Relaxed structures: P21/c ZrO2(111) on P4/nmm PrOI(001)

2 cells of ZrO2(111) on 6 of PrOI(001), with [10-1] along [100]; the film is strained by +3.2% and −1.2% in the plane and −0.6% along its normal. The learned potential PET-MAD placed the film on the substrate, for up to three pairs of terminations. DFT then relaxed up to 6 Å on each side of the interface, with the rest of the substrate held and the rest of the film rigid, and the same atoms of each slab alone.

The interface (24 I, 136 O, 24 Pr and 56 Zr atoms), relaxed in r2SCAN+rVV10:
240
Lattice="8.2093 0 0 0 12.3139 0 0 0 50.4" pbc="T T F"
I 2.054 4.103 6.725
I 6.159 4.103 6.725
I 2.054 8.208 6.725
I 6.159 8.208 6.725
I 2.054 12.312 6.725
I 6.159 12.312 6.725
Pr 0.004 2.047 8.662
Pr 4.108 2.047 8.662
Pr 0.004 6.152 8.662
Pr 4.108 6.152 8.662
Pr 0.004 10.256 8.662
Pr 4.108 10.256 8.662
O 2.055 2.049 9.869
O 6.16 2.049 9.869
O 0.004 4.103 9.87
O 4.109 4.103 9.87
O 2.055 6.154 9.869
O 6.16 6.154 9.869
O 0.004 8.208 9.87
O 4.109 8.208 9.87
O 2.055 10.258 9.869
O 6.16 10.258 9.869
O 0.004 12.313 9.87
O 4.109 12.313 9.87
Pr 2.052 0 11.087
Pr 6.157 0 11.087
Pr 2.052 4.105 11.087
Pr 6.157 4.105 11.087
Pr 2.052 8.209 11.087
Pr 6.157 8.209 11.087
I 0 2.052 12.966
I 4.105 2.052 12.966
I 0 6.157 12.966
I 4.105 6.157 12.966
I 0 10.262 12.966
I 4.105 10.262 12.966
I 2.052 0 16.087
I 6.157 0 16.087
I 2.052 4.105 16.087
I 6.157 4.105 16.087
I 2.052 8.209 16.087
I 6.157 8.209 16.087
Pr 0 2.052 17.966
Pr 4.105 2.052 17.966
Pr 0 6.157 17.966
Pr 4.105 6.157 17.966
Pr 0 10.262 17.966
Pr 4.105 10.262 17.966
O 2.065 2.056 19.145
O 6.156 6.153 19.133
O 4.097 8.213 19.132
O 8.203 8.207 19.137
O 2.048 10.264 19.138
O 8.208 12.309 19.148
O 4.109 0.005 19.159
O 6.159 2.05 19.151
O 0.006 4.105 19.151
O 4.107 4.102 19.156
O 2.05 6.152 19.151
O 6.149 10.268 19.154
Pr 6.157 -0.001 20.339
Pr 2.056 4.107 20.335
Pr 6.161 4.109 20.32
Pr 2.047 8.21 20.322
Pr 6.146 8.206 20.322
Pr 2.058 12.31 20.319
I 0.094 2.023 22.127
I 4.11 6.21 22.145
I 8.14 6.182 22.215
I 8.165 10.192 22.162
I 4.002 10.267 22.23
I 4.192 2.08 22.276
O 1.888 5.135 24.577
O 6.003 11.381 24.554
O 6.931 1.868 24.943
O 2.842 7.998 24.866
O 6.215 8.439 24.914
O 2.138 2.248 25.01
O 5.032 5.02 25.153
O 0.931 11.241 25.166
Zr 7.256 10.163 25.506
Zr 0.665 1.093 25.625
Zr 3.159 3.975 25.557
Zr 4.777 7.254 25.571
Zr 5.438 0.538 25.788
Zr 1.344 6.669 25.756
Zr 2.533 9.896 25.837
Zr 6.625 3.746 25.888
O 0.7 8.747 26.148
O 4.794 2.585 26.22
O 7.822 5.454 26.206
O 3.715 11.612 26.204
O 3.031 5.983 26.684
O 7.129 12.137 26.696
O 4.153 8.856 26.814
O 0.051 2.711 26.863
O 1.648 0.736 27.399
O 5.768 6.911 27.352
O 2.753 3.595 27.589
O 6.869 9.743 27.551
O 6.131 4.125 27.829
O 2.04 10.256 27.795
O 5.021 0.725 27.975
O 0.922 6.897 27.951
Zr 7.26 5.851 28.288
Zr 3.155 11.991 28.285
Zr 4.606 2.793 28.424
Zr 0.512 8.956 28.394
Zr 1.05 2.391 28.585
Zr 5.154 8.543 28.559
Zr 2.571 5.528 28.689
Zr 6.679 11.676 28.69
O 0.674 4.472 29.02
O 4.783 10.613 29.011
O 7.791 1.058 29.178
O 3.692 7.219 29.167
O 2.963 1.632 29.405
O 7.059 7.788 29.391
O 4.014 4.437 29.644
O 8.127 10.586 29.63
O 5.734 2.612 30.15
O 1.63 8.769 30.15
O 6.792 5.41 30.385
O 2.687 11.567 30.385
O 1.916 6 30.636
O 6.021 12.157 30.636
O 0.839 2.592 30.792
O 4.944 8.749 30.792
Zr 7.163 1.511 31.144
Zr 3.059 7.668 31.144
Zr 0.448 4.662 31.227
Zr 4.553 10.819 31.227
Zr 5.095 4.209 31.394
Zr 0.99 10.366 31.394
Zr 2.484 1.202 31.473
Zr 6.589 7.359 31.473
O 0.598 0.121 31.828
O 4.703 6.279 31.828
O 3.628 2.87 31.983
O 7.733 9.027 31.983
O 6.962 3.466 32.234
O 2.858 9.623 32.234
O 3.914 0.105 32.47
O 8.018 6.262 32.47
O 1.546 4.434 32.974
O 5.65 10.591 32.974
O 6.708 1.075 33.209
O 2.603 7.232 33.209
O 1.832 1.666 33.46
O 5.936 7.823 33.46
O 4.859 4.415 33.616
O 0.755 10.572 33.616
Zr 2.975 3.333 33.968
Zr 7.079 9.49 33.968
Zr 0.364 0.328 34.051
Zr 4.469 6.485 34.051
Zr 0.906 6.032 34.218
Zr 5.01 12.188 34.218
Zr 6.505 3.025 34.297
Zr 2.4 9.182 34.297
O 4.618 1.944 34.652
O 0.514 8.101 34.652
O 7.649 4.693 34.807
O 3.544 10.85 34.807
O 2.773 5.288 35.058
O 6.878 11.445 35.058
O 7.934 1.928 35.294
O 3.83 8.085 35.294
O 1.462 0.1 35.798
O 5.566 6.257 35.798
O 2.519 2.898 36.033
O 6.624 9.055 36.033
O 5.852 3.488 36.284
O 1.748 9.645 36.284
O 4.775 0.08 36.44
O 0.671 6.237 36.44
Zr 6.995 5.156 36.792
Zr 2.89 11.312 36.792
Zr 4.385 2.15 36.875
Zr 0.28 8.307 36.875
Zr 0.822 1.697 37.042
Zr 4.926 7.854 37.042
Zr 2.316 4.847 37.121
Zr 6.42 11.004 37.121
O 0.43 3.767 37.476
O 4.534 9.923 37.476
O 7.565 0.358 37.631
O 3.46 6.515 37.631
O 2.689 0.953 37.882
O 6.794 7.111 37.882
O 3.745 3.75 38.118
O 7.85 9.907 38.118
O 5.467 1.935 38.627
O 1.362 8.092 38.627
O 6.529 4.727 38.873
O 2.424 10.884 38.873
O 1.682 5.301 39.087
O 5.787 11.458 39.087
O 0.594 1.895 39.254
O 4.699 8.052 39.254
Zr 6.908 0.836 39.574
Zr 2.804 6.993 39.574
Zr 0.223 3.97 39.694
Zr 4.327 10.127 39.694
Zr 4.869 3.566 39.862
Zr 0.764 9.723 39.862
Zr 2.219 0.513 39.99
Zr 6.324 6.67 39.99
O 4.456 5.628 40.297
O 0.351 11.785 40.297
O 3.354 2.245 40.467
O 7.459 8.402 40.467
O 6.718 2.767 40.7
O 2.613 8.924 40.7
O 7.826 5.605 40.897
O 3.722 11.762 40.897
O 1.23 3.652 41.431
O 5.335 9.809 41.431
O 6.442 0.366 41.575
O 2.337 6.523 41.575
O 1.671 0.898 42.06
O 4.676 3.781 42.098
O 5.775 7.055 42.06
O 0.572 9.938 42.098
Zr 2.858 2.618 42.412
Zr 6.962 8.775 42.412
Zr 4.016 5.838 42.496
Zr 8.121 11.995 42.496
Zr 6.333 2.367 42.736
Zr 0.6 5.247 42.672
Zr 2.229 8.524 42.736
Zr 4.705 11.404 42.672
O 4.471 1.327 43.161
O 0.367 7.483 43.161
O 7.351 4.093 43.336
O 3.247 10.25 43.336
O 2.516 4.504 43.397
O 6.62 10.661 43.397
O 7.625 1.192 43.693
O 3.52 7.349 43.693

The strained slab of P21/c ZrO2(111) alone (112 O and 56 Zr atoms), relaxed in r2SCAN+rVV10:
168
Lattice="8.2093 0 0 0 12.3139 0 0 0 33.6" pbc="T T F"
O 1.857 5.173 7.244
O 5.961 11.331 7.244
O 6.965 1.858 7.547
O 2.86 8.014 7.547
O 2.137 2.26 7.619
O 6.241 8.417 7.619
O 5.005 5.045 7.783
O 0.901 11.201 7.783
Zr 3.14 3.999 8.195
Zr 7.245 10.156 8.195
Zr 0.673 1.102 8.259
Zr 4.778 7.259 8.259
Zr 5.449 0.524 8.438
Zr 1.344 6.681 8.438
Zr 6.627 3.741 8.522
Zr 2.522 9.898 8.522
O 4.806 2.588 8.843
O 0.701 8.745 8.843
O 7.805 5.462 8.872
O 3.701 11.619 8.872
O 3.028 5.986 9.356
O 7.133 12.143 9.356
O 0.045 2.709 9.501
O 4.15 8.867 9.501
O 1.648 0.747 10.041
O 5.753 6.904 10.041
O 2.757 3.592 10.234
O 6.861 9.749 10.234
O 6.131 4.114 10.471
O 2.026 10.271 10.471
O 5.021 0.733 10.628
O 0.916 6.89 10.628
Zr 7.255 5.844 10.949
Zr 3.151 12.001 10.949
Zr 4.609 2.797 11.072
Zr 0.505 8.954 11.072
Zr 1.045 2.39 11.238
Zr 5.15 8.547 11.239
Zr 2.57 5.525 11.357
Zr 6.675 11.682 11.357
O 0.673 4.465 11.682
O 4.778 10.622 11.682
O 7.79 1.062 11.839
O 3.686 7.219 11.839
O 2.954 1.633 12.062
O 7.059 7.79 12.062
O 4.015 4.433 12.303
O 8.12 10.59 12.303
O 5.732 2.613 12.816
O 1.627 8.77 12.816
O 6.789 5.411 13.051
O 2.685 11.568 13.051
O 1.913 6.002 13.302
O 6.018 12.158 13.302
O 0.836 2.593 13.457
O 4.941 8.75 13.457
Zr 7.161 1.512 13.81
Zr 3.056 7.669 13.81
Zr 0.446 4.663 13.892
Zr 4.55 10.82 13.892
Zr 2.481 1.204 14.139
Zr 5.092 4.21 14.06
Zr 6.586 7.36 14.139
Zr 0.987 10.367 14.06
O 0.595 0.122 14.494
O 4.7 6.279 14.494
O 3.626 2.871 14.648
O 7.73 9.028 14.648
O 6.959 3.467 14.9
O 2.855 9.624 14.9
O 3.911 0.106 15.136
O 8.016 6.263 15.136
O 1.543 4.435 15.639
O 5.647 10.592 15.639
O 6.705 1.076 15.875
O 2.6 7.233 15.875
O 1.829 1.667 16.126
O 5.934 7.824 16.126
O 4.857 4.415 16.281
O 0.752 10.572 16.281
Zr 2.972 3.334 16.634
Zr 7.076 9.491 16.634
Zr 0.361 0.329 16.716
Zr 4.466 6.486 16.716
Zr 0.903 6.033 16.884
Zr 5.008 12.189 16.884
Zr 6.502 3.026 16.963
Zr 2.397 9.183 16.963
O 4.616 1.945 17.318
O 0.511 8.102 17.318
O 7.646 4.694 17.472
O 3.541 10.851 17.472
O 2.771 5.289 17.724
O 6.875 11.446 17.724
O 7.931 1.929 17.96
O 3.827 8.086 17.96
O 1.459 0.101 18.463
O 5.563 6.258 18.463
O 2.516 2.899 18.699
O 6.621 9.056 18.699
O 5.849 3.489 18.95
O 1.745 9.646 18.95
O 4.773 0.081 19.105
O 0.668 6.238 19.105
Zr 4.382 2.151 19.54
Zr 6.992 5.157 19.458
Zr 0.277 8.308 19.54
Zr 2.888 11.313 19.458
Zr 0.819 1.698 19.708
Zr 4.924 7.855 19.708
Zr 2.313 4.848 19.787
Zr 6.418 11.005 19.787
O 0.427 3.768 20.142
O 4.532 9.924 20.142
O 7.562 0.359 20.296
O 3.457 6.516 20.296
O 2.687 0.954 20.548
O 6.791 7.112 20.548
O 3.743 3.751 20.784
O 7.847 9.908 20.784
O 5.464 1.936 21.293
O 1.359 8.093 21.293
O 6.526 4.728 21.538
O 2.421 10.885 21.538
O 1.679 5.302 21.752
O 5.784 11.459 21.752
O 0.592 1.896 21.919
O 4.696 8.053 21.919
Zr 6.906 0.837 22.239
Zr 2.801 6.994 22.239
Zr 0.22 3.971 22.36
Zr 4.325 10.128 22.36
Zr 4.866 3.567 22.528
Zr 0.761 9.724 22.528
Zr 2.216 0.514 22.656
Zr 6.321 6.671 22.656
O 4.453 5.63 22.962
O 0.349 11.786 22.962
O 3.352 2.247 23.133
O 7.456 8.403 23.133
O 6.715 2.768 23.366
O 2.61 8.925 23.366
O 7.824 5.606 23.563
O 3.719 11.763 23.563
O 1.227 3.653 24.097
O 5.332 9.81 24.097
O 6.439 0.367 24.241
O 2.334 6.524 24.241
O 1.668 0.899 24.726
O 5.773 7.056 24.726
O 4.674 3.782 24.764
O 0.569 9.939 24.764
Zr 2.855 2.619 25.078
Zr 6.96 8.776 25.078
Zr 4.013 5.839 25.162
Zr 8.118 11.996 25.162
Zr 0.597 5.248 25.338
Zr 4.702 11.405 25.338
Zr 6.331 2.368 25.402
Zr 2.226 8.525 25.402
O 4.468 1.328 25.826
O 0.364 7.484 25.826
O 7.349 4.094 26.002
O 3.244 10.251 26.002
O 2.513 4.505 26.062
O 6.617 10.662 26.062
O 7.622 1.193 26.358
O 3.517 7.35 26.358
